Relaxed structures: Po2Bi2Se

One point defect at a time was put into Po2Bi2Se: Po-on-Se antisite; Bi vacancy; Se-on-Bi antisite. The perfect cell has 35 atoms. In each cell the atoms and the lattice relaxed.

A neutral Po-on-Se antisite in Po2Bi2Se (R-3m), 35-atom cell, relaxed in r2SCAN+D3(BJ):
{"group": "R-3", "cell": {"a": 11.61, "c": 31.236}, "sites": [["Bi", "6c", 0, 0, 0.3916], ["Bi", "18f", 0.0453, 0.8084, 0.2758], ["Bi", "18f", 0.0497, 0.8032, 0.0612], ["Po", "3a", 0, 0, 0], ["Po", "6c", 0, 0, 0.2171], ["Po", "18f", 0.0483, 0.8088, 0.8825], ["Po", "18f", 0.0576, 0.8195, 0.4517], ["Se", "18f", 0.0469, 0.8091, 0.6667]]}

A neutral Po-on-Se antisite in Po2Bi2Se (R-3m), 35-atom cell, relaxed in rVV10:
{"group": "R-3", "cell": {"a": 11.875, "c": 30.954}, "sites": [["Bi", "6c", 0, 0, 0.3928], ["Bi", "18f", 0.0452, 0.8083, 0.2744], ["Bi", "18f", 0.0497, 0.8035, 0.0626], ["Po", "3a", 0, 0, 0], ["Po", "6c", 0, 0, 0.2146], ["Po", "18f", 0.0485, 0.8089, 0.8798], ["Po", "18f", 0.0569, 0.8187, 0.4543], ["Se", "18f", 0.047, 0.8088, 0.6668]]}

A neutral Bi vacancy in Po2Bi2Se (R-3m), 35-atom cell, spin-polarized, relaxed in r2SCAN+D3(BJ):
{"group": "R3", "cell": {"a": 11.426, "c": 30.829}, "sites": [["Bi", "3a", 0, 0, 0.8942], ["Bi", "9b", 0.0445, 0.8073, 0.5604], ["Bi", "9b", 0.0532, 0.808, 0.3456], ["Bi", "9b", 0.1378, 0.4313, 0.8939], ["Bi", "9b", 0.1421, 0.4205, 0.679], ["Po", "3a", 0, 0, 0.0715], ["Po", "3a", 0, 0, 0.5001], ["Po", "9b", 0.0433, 0.8244, 0.7368], ["Po", "9b", 0.0455, 0.8063, 0.1648], ["Po", "9b", 0.1433, 0.4287, 0.5005], ["Po", "9b", 0.1433, 0.4272, 0.0718], ["Se", "3a", 0, 0, 0.2861], ["Se", "9b", 0.0493, 0.8088, 0.9527], ["Se", "9b", 0.1391, 0.4241, 0.2843]]}

A neutral Bi vacancy in Po2Bi2Se (R-3m), 35-atom cell, spin-polarized, relaxed in rVV10 (doubtful):
{"group": "R3", "cell": {"a": 11.692, "c": 30.663}, "sites": [["Bi", "3a", 0, 0, 0.2495], ["Bi", "9b", 0.042, 0.2364, 0.9166], ["Bi", "9b", 0.0552, 0.2471, 0.1295], ["Bi", "9b", 0.1405, 0.7101, 0.2498], ["Bi", "9b", 0.1407, 0.72, 0.463], ["Po", "3a", 0, 0, 0.0699], ["Po", "3a", 0, 0, 0.6442], ["Po", "9b", 0.0488, 0.2391, 0.7361], ["Po", "9b", 0.0494, 0.2397, 0.3106], ["Po", "9b", 0.1364, 0.7085, 0.648], ["Po", "9b", 0.1589, 0.7102, 0.0694], ["Se", "3a", 0, 0, 0.8563], ["Se", "9b", 0.0474, 0.2412, 0.5252], ["Se", "9b", 0.1452, 0.7199, 0.8571]]}

A neutral Se-on-Bi antisite in Po2Bi2Se (R-3m), 35-atom cell, relaxed in r2SCAN+D3(BJ):
{"group": "R3", "cell": {"a": 11.571, "c": 30.756}, "sites": [["Bi", "3a", 0, 0, 0.7499], ["Bi", "9b", 0.0443, 0.8083, 0.4177], ["Bi", "9b", 0.0514, 0.8136, 0.1988], ["Bi", "9b", 0.1346, 0.4267, 0.7504], ["Bi", "9b", 0.1406, 0.4288, 0.5325], ["Po", "3a", 0, 0, 0.3586], ["Po", "3a", 0, 0, 0.9262], ["Po", "9b", 0.0455, 0.8066, 0.0233], ["Po", "9b", 0.0477, 0.8022, 0.5959], ["Po", "9b", 0.1436, 0.4267, 0.3579], ["Po", "9b", 0.1444, 0.428, 0.9261], ["Se", "3a", 0, 0, 0.143], ["Se", "3a", 0, 0, 0.5615], ["Se", "9b", 0.0517, 0.8125, 0.8092], ["Se", "9b", 0.1401, 0.4244, 0.1418]]}

A neutral Se-on-Bi antisite in Po2Bi2Se (R-3m), 35-atom cell, relaxed in rVV10:
{"group": "R3", "cell": {"a": 11.836, "c": 30.471}, "sites": [["Bi", "3a", 0, 0, 0.7489], ["Bi", "9b", 0.045, 0.8089, 0.4169], ["Bi", "9b", 0.0506, 0.8127, 0.2006], ["Bi", "9b", 0.135, 0.427, 0.7496], ["Bi", "9b", 0.141, 0.4285, 0.5344], ["Po", "3a", 0, 0, 0.356], ["Po", "3a", 0, 0, 0.929], ["Po", "9b", 0.0423, 0.8037, 0.0204], ["Po", "9b", 0.0463, 0.8059, 0.5979], ["Po", "9b", 0.1428, 0.4261, 0.3556], ["Po", "9b", 0.1439, 0.4283, 0.929], ["Se", "3a", 0, 0, 0.1427], ["Se", "3a", 0, 0, 0.5563], ["Se", "9b", 0.0533, 0.813, 0.8089], ["Se", "9b", 0.1411, 0.4256, 0.1423]]}
